Relaxed structures from a DFT study of a vacancy of O next to a vacancy of Si in HfSiO4 (I41/amd)

They can include metastable forms, forms that only their symmetry keeps from distorting, and reference structures, such as a clean host or a free molecule. Many lattices were held, and may come from another functional. Learned potentials proposed many of the starting structures, and made any amorphous part.

A supercell with the defect (30 Hf, 119 O and 29 Si atoms, charge -1, net moment 1 μB), relaxed in HSE06:
178
Lattice="9.8718 3.2906 8.9562 3.2906 -9.8718 -8.9562 -3.2906 9.8718 -8.9562" pbc="T T T"
O -0.024 0.424 -16.757
Si -0.019 1.638 -15.673
O 1.165 -1.639 -15.274
O 1.197 1.646 -14.592
Hf 3.27 1.631 -14.184
O 3.278 -0.431 -13.773
O -0.015 3.725 -13.088
Si 3.304 -1.643 -12.691
Hf -0.015 1.655 -12.687
O 2.087 -4.925 -12.279
O 2.074 1.649 -12.283
O 4.506 1.654 -12.279
O 2.079 -1.653 -11.619
O 4.506 -1.58 -11.604
Si 3.299 -4.932 -11.19
Si 3.285 1.651 -11.198
Hf -0.015 4.94 -11.193
O 0.007 0.437 -10.788
O 6.579 2.844 -10.797
O -0.004 2.86 -10.78
O 3.295 -6.154 -10.119
O 3.319 -3.714 -10.115
O 3.267 0.435 -10.122
O 3.291 2.862 -10.114
Si 6.574 1.552 -9.789
Hf 3.297 -8.22 -9.704
Hf 3.294 -1.641 -9.703
Si 0 1.646 -9.702
Hf 3.282 4.956 -9.691
O 5.358 -1.666 -9.268
O 1.218 -1.634 -9.295
O -1.224 4.923 -9.297
O 1.202 4.928 -9.287
O 5.377 4.936 -9.306
O 5.366 1.558 -8.693
O 7.783 1.556 -8.695
O 5.361 -5.012 -8.564
O 1.214 1.644 -8.622
O -1.226 8.229 -8.633
Hf 3.273 -4.936 -8.175
Si 6.579 -1.672 -8.199
Hf 3.291 1.647 -8.22
Si -0.014 4.928 -8.21
Si 6.581 4.921 -8.213
O 3.283 -7.023 -7.797
O 3.298 -2.857 -7.792
O 3.29 -0.43 -7.798
O 3.299 3.71 -7.78
O 3.3 6.116 -7.827
O 6.571 3.686 -7.163
O 6.579 -2.884 -7.116
O 6.575 -0.454 -7.122
O 0.001 3.714 -7.129
O -0.047 6.137 -7.131
O 6.587 6.124 -7.131
Hf 6.572 -4.952 -6.687
Si 3.298 -1.643 -6.714
Hf 0.012 1.645 -6.714
Hf 6.562 1.623 -6.747
Si 3.293 4.946 -6.709
Hf -0.067 8.215 -6.722
O 1.976 8.237 -6.5
O 2.079 -4.932 -6.307
O 4.509 -4.937 -6.268
O 2.079 1.639 -6.307
O 4.503 1.641 -6.327
O 8.623 1.651 -6.332
O 2.085 -1.638 -5.634
O 4.51 -1.65 -5.63
O 8.658 -1.642 -5.646
O 8.644 4.927 -5.633
O 2.069 4.964 -5.644
O 4.505 4.953 -5.631
Si 3.269 -4.931 -5.216
Hf 6.585 -1.65 -5.209
Si 3.296 1.662 -5.223
Si 9.828 1.659 -5.239
Hf 0.014 4.941 -5.22
Hf 6.56 4.945 -5.22
O 6.591 -6.159 -4.801
O 6.583 -3.728 -4.795
O -0.008 0.426 -4.815
O 6.578 0.432 -4.82
O 0.003 2.857 -4.811
O 6.571 2.858 -4.827
O -0.004 7.017 -4.817
O 6.569 7 -4.798
O 3.302 0.428 -4.156
O 9.845 0.446 -4.165
O 9.853 2.869 -4.156
O 3.279 -3.719 -4.126
O 9.877 -3.694 -4.141
O 3.293 2.863 -4.145
O 3.259 7.049 -3.93
Si 6.58 -4.942 -3.718
Hf 3.307 -1.64 -3.718
Hf 9.881 -1.621 -3.746
Si 0 1.64 -3.733
Si 6.58 1.65 -3.74
Hf 3.289 5.09 -3.727
Si 6.55 8.226 -3.741
O 1.218 -1.638 -3.323
O 5.382 -1.646 -3.314
O 7.807 -1.642 -3.321
O 1.215 4.938 -3.316
O 5.365 4.93 -3.304
O 7.792 4.927 -3.306
O 7.807 -4.949 -2.655
O 5.373 1.644 -2.652
O 7.801 1.658 -2.666
O 7.772 8.215 -2.653
O 5.362 -4.95 -2.647
O 1.209 1.628 -2.65
O 5.348 8.277 -2.645
Hf 3.297 1.656 -2.263
Hf 9.873 1.655 -2.25
Hf 9.873 -4.898 -2.214
Si 6.599 -1.647 -2.219
Si 6.575 4.925 -2.227
Hf 3.284 8.034 -2.236
O 3.287 10.271 -2.029
O 9.923 -2.848 -1.857
O 9.919 -0.416 -1.864
O 3.302 -2.856 -1.811
O 3.303 -0.433 -1.823
O 3.284 3.674 -1.797
O 3.291 6.084 -1.684
O 6.6 -2.884 -1.182
O 6.604 -0.415 -1.176
O 6.593 10.305 -1.17
O 6.584 3.716 -1.138
O 6.562 6.143 -1.149
Si 9.934 -1.629 -0.783
Hf 6.57 8.226 -0.756
Si 3.313 -1.639 -0.727
Hf 6.579 1.619 -0.744
Si 3.286 4.832 -0.68
O 11.085 -4.939 -0.343
O 2.07 1.639 -0.325
O 4.505 1.64 -0.324
O 8.665 1.653 -0.348
O 4.513 8.201 -0.306
O 8.7 -1.648 0.235
O 11.129 -1.635 0.299
O 8.659 4.932 0.335
O 4.512 -1.639 0.369
O 4.508 4.862 0.386
Si 3.288 1.634 0.749
Si 9.873 1.651 0.74
Hf 6.563 11.512 0.722
Hf 6.582 4.924 0.755
Hf 6.703 -1.652 0.886
O 6.587 0.459 1.131
O 6.583 9.439 1.149
O 6.589 2.866 1.216
O 6.59 7.004 1.165
O 3.255 0.429 1.835
O 9.88 0.449 1.825
O 9.859 2.864 1.826
O 3.309 2.835 1.853
Hf 9.745 -1.65 2.224
Si 6.585 8.227 2.233
Si 6.585 1.614 2.252
O 7.843 -1.61 2.514
O 5.367 4.952 2.672
O 7.804 4.952 2.659
O 7.795 8.233 3.32
O 5.39 1.576 3.37
O 7.775 1.6 3.372
Hf 9.892 1.627 3.723
Si 6.588 4.99 3.725
O 9.866 -0.417 4.157
O 6.587 3.773 4.818
Hf 6.583 1.81 5.214
O 8.653 1.661 5.633
O 8.652 4.931 6.299
Si 9.875 1.649 6.709
O 9.862 2.86 7.794
